Relaxed structures: Mn6GeSi

One point defect at a time was put into Mn6GeSi: Mn vacancy (next to 4 Ge and 8 Mn); Si-on-Mn antisite (next to 8 Mn and 4 Si); Ge-on-Mn antisite (next to 8 Mn and 4 Si). The perfect cell has 32 atoms. Its lattice was held, and the atoms relaxed.

Mn6GeSi (P4/mmm), spin-polarized, relaxed in r2SCAN:
{"group": "P4/mmm", "cell": {"a": 3.726, "c": 7.347}, "sites": [["Ge", "1c", 0.5, 0.5, 0], ["Mn", "1a", 0, 0, 0], ["Mn", "1b", 0, 0, 0.5], ["Mn", "4i", 0, 0.5, 0.2579], ["Si", "1d", 0.5, 0.5, 0.5]]}

Mn6GeSi (P4/mmm), spin-polarized, relaxed in PBEsol:
{"group": "P4/mmm", "cell": {"a": 3.576, "c": 7.094}, "sites": [["Ge", "1c", 0.5, 0.5, 0], ["Mn", "1a", 0, 0, 0], ["Mn", "1b", 0, 0, 0.5], ["Mn", "4i", 0, 0.5, 0.2554], ["Si", "1d", 0.5, 0.5, 0.5]]}

Mn6GeSi (P4/mmm), spin-polarized, relaxed in r2SCAN+rVV10:
{"group": "P4/mmm", "cell": {"a": 3.708, "c": 7.31}, "sites": [["Ge", "1c", 0.5, 0.5, 0], ["Mn", "1a", 0, 0, 0], ["Mn", "1b", 0, 0, 0.5], ["Mn", "4i", 0, 0.5, 0.2669], ["Si", "1d", 0.5, 0.5, 0.5]]}

A neutral Mn vacancy (next to 4 Ge and 8 Mn) in Mn6GeSi (P4/mmm), 32-atom cell, spin-polarized, relaxed in r2SCAN:
{"group": "I4/mmm", "cell": {"a": 7.451, "c": 14.693}, "sites": [["Ge", "8h", 0.2474, 0.2474, 0.5], ["Mn", "2b", 0, 0, 0.5], ["Mn", "4c", 0, 0.5, 0], ["Mn", "4d", 0, 0.5, 0.25], ["Mn", "4e", 0, 0, 0.2496], ["Mn", "16n", 0, 0.2485, 0.1254], ["Mn", "16n", 0, 0.2486, 0.3719], ["Si", "8f", 0.25, 0.25, 0.25]]}

A neutral Mn vacancy (next to 4 Ge and 8 Mn) in Mn6GeSi (P4/mmm), 32-atom cell, spin-polarized, relaxed in PBEsol:
{"group": "I4/mmm", "cell": {"a": 7.151, "c": 14.187}, "sites": [["Ge", "8h", 0.2495, 0.2495, 0], ["Mn", "2b", 0, 0, 0.5], ["Mn", "4c", 0, 0.5, 0], ["Mn", "4d", 0, 0.5, 0.25], ["Mn", "4e", 0, 0, 0.2494], ["Mn", "16n", 0, 0.2477, 0.1261], ["Mn", "16n", 0, 0.25, 0.3718], ["Si", "8f", 0.25, 0.25, 0.25]]}

A neutral Mn vacancy (next to 4 Ge and 8 Mn) in Mn6GeSi (P4/mmm), 32-atom cell, spin-polarized, relaxed in r2SCAN+rVV10 (doubtful: the cells may be in different spin or electronic states, so their differences needn't come from the stated change):
{"group": "I4/mmm", "cell": {"a": 7.416, "c": 14.621}, "sites": [["Ge", "8h", 0.2481, 0.2481, 0.5], ["Mn", "2b", 0, 0, 0.5], ["Mn", "4c", 0, 0.5, 0], ["Mn", "4d", 0, 0.5, 0.25], ["Mn", "4e", 0, 0, 0.25], ["Mn", "16n", 0, 0.2482, 0.126], ["Mn", "16n", 0, 0.2489, 0.3717], ["Si", "8f", 0.25, 0.25, 0.25]]}

A neutral Si-on-Mn antisite (next to 8 Mn and 4 Si) in Mn6GeSi (P4/mmm), 32-atom cell, spin-polarized, relaxed in r2SCAN (doubtful: the cells may be in different spin or electronic states, so their differences needn't come from the stated change):
{"group": "I4/mmm", "cell": {"a": 7.451, "c": 14.693}, "sites": [["Ge", "8f", 0.25, 0.25, 0.25], ["Mn", "2b", 0, 0, 0.5], ["Mn", "4c", 0, 0.5, 0], ["Mn", "4d", 0, 0.5, 0.25], ["Mn", "4e", 0, 0, 0.2515], ["Mn", "16n", 0, 0.2462, 0.1147], ["Mn", "16n", 0, 0.2517, 0.3824], ["Si", "2a", 0, 0, 0], ["Si", "8h", 0.241, 0.241, 0.5]]}

A neutral Si-on-Mn antisite (next to 8 Mn and 4 Si) in Mn6GeSi (P4/mmm), 32-atom cell, spin-polarized, relaxed in PBEsol:
{"group": "I4/mmm", "cell": {"a": 7.151, "c": 14.187}, "sites": [["Ge", "8f", 0.25, 0.25, 0.25], ["Mn", "2b", 0, 0, 0.5], ["Mn", "4c", 0, 0.5, 0], ["Mn", "4d", 0, 0.5, 0.25], ["Mn", "4e", 0, 0, 0.2478], ["Mn", "16n", 0, 0.2495, 0.119], ["Mn", "16n", 0, 0.2501, 0.3755], ["Si", "2a", 0, 0, 0], ["Si", "8h", 0.2407, 0.2407, 0.5]]}

A neutral Si-on-Mn antisite (next to 8 Mn and 4 Si) in Mn6GeSi (P4/mmm), 32-atom cell, spin-polarized, relaxed in r2SCAN+rVV10:
{"group": "I4/mmm", "cell": {"a": 7.416, "c": 14.621}, "sites": [["Ge", "8f", 0.25, 0.25, 0.25], ["Mn", "2b", 0, 0, 0.5], ["Mn", "4c", 0, 0.5, 0], ["Mn", "4d", 0, 0.5, 0.25], ["Mn", "4e", 0, 0, 0.2515], ["Mn", "16n", 0, 0.2465, 0.1151], ["Mn", "16n", 0, 0.2517, 0.3821], ["Si", "2a", 0, 0, 0], ["Si", "8h", 0.2411, 0.2411, 0.5]]}

A neutral Ge-on-Mn antisite (next to 8 Mn and 4 Si) in Mn6GeSi (P4/mmm), 32-atom cell, spin-polarized, relaxed in r2SCAN (doubtful: the cells may be in different spin or electronic states, so their differences needn't come from the stated change):
{"group": "I4/mmm", "cell": {"a": 7.451, "c": 14.693}, "sites": [["Ge", "2a", 0, 0, 0], ["Ge", "8f", 0.25, 0.25, 0.25], ["Mn", "2b", 0, 0, 0.5], ["Mn", "4c", 0, 0.5, 0], ["Mn", "4d", 0, 0.5, 0.25], ["Mn", "4e", 0, 0, 0.252], ["Mn", "16n", 0, 0.2489, 0.1163], ["Mn", "16n", 0, 0.251, 0.3819], ["Si", "8h", 0.2379, 0.2379, 0.5]]}

A neutral Ge-on-Mn antisite (next to 8 Mn and 4 Si) in Mn6GeSi (P4/mmm), 32-atom cell, spin-polarized, relaxed in PBEsol:
{"group": "I4/mmm", "cell": {"a": 7.151, "c": 14.187}, "sites": [["Ge", "2a", 0, 0, 0], ["Ge", "8f", 0.25, 0.25, 0.25], ["Mn", "2b", 0, 0, 0.5], ["Mn", "4c", 0, 0.5, 0], ["Mn", "4d", 0, 0.5, 0.25], ["Mn", "4e", 0, 0, 0.2476], ["Mn", "16n", 0, 0.2497, 0.3751], ["Mn", "16n", 0, 0.2519, 0.1201], ["Si", "8h", 0.2378, 0.2378, 0.5]]}

A neutral Ge-on-Mn antisite (next to 8 Mn and 4 Si) in Mn6GeSi (P4/mmm), 32-atom cell, spin-polarized, relaxed in r2SCAN+rVV10:
{"group": "I4/mmm", "cell": {"a": 7.416, "c": 14.621}, "sites": [["Ge", "2a", 0, 0, 0], ["Ge", "8f", 0.25, 0.25, 0.25], ["Mn", "2b", 0, 0, 0.5], ["Mn", "4c", 0, 0.5, 0], ["Mn", "4d", 0, 0.5, 0.25], ["Mn", "4e", 0, 0, 0.2517], ["Mn", "16n", 0, 0.2492, 0.1165], ["Mn", "16n", 0, 0.2511, 0.3816], ["Si", "8h", 0.2382, 0.2382, 0.5]]}
